Relaxed structures: I-42d CuGaS2(110) on P42/nmc ZrO2(100)

1 cell of CuGaS2(110) on 2 of ZrO2(100), with [1-11] along [011]; the film is strained by −0.6% and −4.2% in the plane and +1.6% along its normal. The learned potential PET-MAD placed the film on the substrate, for up to three pairs of terminations. DFT then relaxed up to 6 Å on each side of the interface, with the rest of the substrate held and the rest of the film rigid, and the same atoms of each slab alone.

The interface (12 Cu, 12 Ga, 44 O, 24 S and 22 Zr atoms), relaxed in r2SCAN+rVV10:
114
Lattice="3.5958 5.2012 0 -3.5958 5.2012 0 0 0 56" pbc="T T F"
O -1.799 3.429 7.322
O 1.797 3.428 7.322
O -1.799 6.178 7.267
O 1.797 6.178 7.267
Zr 0 2.107 7.607
Zr 0 7.309 7.607
Zr -1.797 4.759 8.872
Zr 1.799 4.759 8.872
O 0.001 0.749 9.126
O 0.001 5.95 9.126
O -0.001 3.389 9.159
O -0.001 8.59 9.159
O -1.8 4.185 10.936
O 1.796 4.185 10.936
Zr 0.003 2.546 11.093
O -1.797 6.799 11.09
O 1.799 6.799 11.09
Zr 0.003 7.747 11.093
O 0 1.041 12.778
O 0 3.642 12.778
Zr -1.798 5.201 12.778
Zr 1.798 5.201 12.778
O 0 6.242 12.778
O 0 8.843 12.778
Zr 0 2.601 14.576
O -1.798 4.16 14.576
O 1.798 4.16 14.576
O -1.798 6.761 14.576
O 1.798 6.761 14.576
Zr 0 7.802 14.576
O 0 1.041 16.374
O 0 3.642 16.374
Zr -1.798 5.201 16.374
Zr 1.798 5.201 16.374
O 0 6.242 16.374
O 0 8.843 16.374
Zr 0 2.601 18.172
O -1.798 4.16 18.172
O 1.798 4.16 18.172
O -1.798 6.761 18.172
O 1.798 6.761 18.172
Zr 0 7.802 18.172
O 0 1.041 19.97
O 0 3.642 19.97
Zr -1.798 5.201 19.97
Zr 1.798 5.201 19.97
O 0 6.242 19.97
O 0 8.843 19.97
Zr 0.007 2.584 21.733
O -1.798 6.762 21.746
Zr -0.006 7.774 21.717
O -1.787 4.173 21.751
O 1.785 4.174 21.779
O 1.798 6.768 21.792
O -0.053 3.633 23.528
O 0.046 8.831 23.491
Zr -1.807 5.013 23.645
O 0.049 1.01 23.681
Zr 1.808 5.05 23.714
O -0.048 6.212 23.688
O 1.819 3.581 25.087
O -1.831 3.717 25.236
Zr 0.033 7.675 25.232
Zr -0.042 2.502 25.277
O 1.807 6.391 25.539
O -1.807 6.389 25.856
Ga -1.739 5.217 27.335
Cu 1.755 5.44 27.411
S 0.061 3.909 27.502
S -0.063 9.161 27.524
S -1.839 6.496 29.288
S 1.789 6.584 29.344
Cu 0.011 2.716 29.409
Ga -0.067 7.873 29.414
Cu -1.834 5.335 31.234
Ga 1.763 5.311 31.244
S -0.044 3.958 31.273
S -0.025 9.157 31.276
Ga -0.032 2.696 33.159
S -1.818 6.547 33.16
S 1.755 6.545 33.159
Cu -0.032 7.928 33.161
S -0.02 3.945 35.065
Ga -1.828 5.298 35.066
Cu 1.766 5.325 35.067
S -0.042 9.147 35.066
Cu -0.032 2.727 36.974
S -1.841 6.545 36.972
S 1.778 6.547 36.972
Ga -0.032 7.898 36.972
S -0.042 3.946 38.879
Cu -1.83 5.325 38.88
Ga 1.768 5.298 38.879
S -0.02 9.146 38.878
Ga -0.032 2.696 40.785
S -1.818 6.547 40.785
S 1.755 6.545 40.785
Cu -0.032 7.928 40.786
S -0.02 3.945 42.691
Ga -1.828 5.298 42.691
Cu 1.766 5.325 42.693
S -0.042 9.147 42.692
Cu -0.036 2.71 44.589
S -1.822 6.544 44.622
S 1.778 6.517 44.596
Ga -0.007 7.898 44.586
S 0.023 9.202 46.448
S -0.129 3.953 46.49
Ga 1.721 5.236 46.505
Cu -1.855 5.543 46.717
Cu -0.074 7.52 47.847
Ga 0.113 2.212 47.893
S 1.785 6.425 48.427
S -1.758 6.495 48.785

The strained slab of I-42d CuGaS2(110) alone (12 Cu, 12 Ga and 24 S atoms), relaxed in r2SCAN+rVV10:
48
Lattice="3.5958 5.2012 0 -3.5958 5.2012 0 0 0 35.84" pbc="T T F"
S 0.008 3.86 7.042
S -0.049 8.995 7.419
Ga -1.715 4.784 7.941
Cu 1.682 4.886 7.984
Cu -0.081 2.891 9.102
Ga -0.107 7.805 9.34
S -1.96 6.517 9.357
S 1.789 6.56 9.394
S -0.053 3.896 11.217
Cu -1.861 5.264 11.255
Ga 1.762 5.254 11.259
S -0.049 9.076 11.251
Ga -0.057 2.652 13.153
S -1.843 6.502 13.153
S 1.73 6.5 13.153
Cu -0.057 7.884 13.154
S -0.045 3.9 15.059
Ga -1.853 5.253 15.059
Cu 1.741 5.281 15.061
S -0.067 9.102 15.06
Cu -0.057 2.682 16.967
S -1.866 6.5 16.965
S 1.753 6.502 16.966
Ga -0.057 7.853 16.965
S -0.067 3.901 18.873
Cu -1.855 5.281 18.874
Ga 1.743 5.253 18.872
S -0.045 9.101 18.872
Ga -0.057 2.652 20.778
S -1.843 6.502 20.779
S 1.73 6.5 20.778
Cu -0.057 7.884 20.78
S -0.045 3.9 22.684
Ga -1.853 5.253 22.685
Cu 1.741 5.281 22.686
S -0.067 9.102 22.686
Cu -0.061 2.665 24.582
S -1.847 6.499 24.616
S 1.753 6.473 24.589
Ga -0.032 7.853 24.579
S -0.002 9.158 26.442
S -0.154 3.908 26.483
Ga 1.696 5.191 26.499
Cu -1.88 5.498 26.711
Cu -0.099 7.476 27.84
Ga 0.087 2.167 27.887
S 1.759 6.38 28.42
S -1.783 6.451 28.779
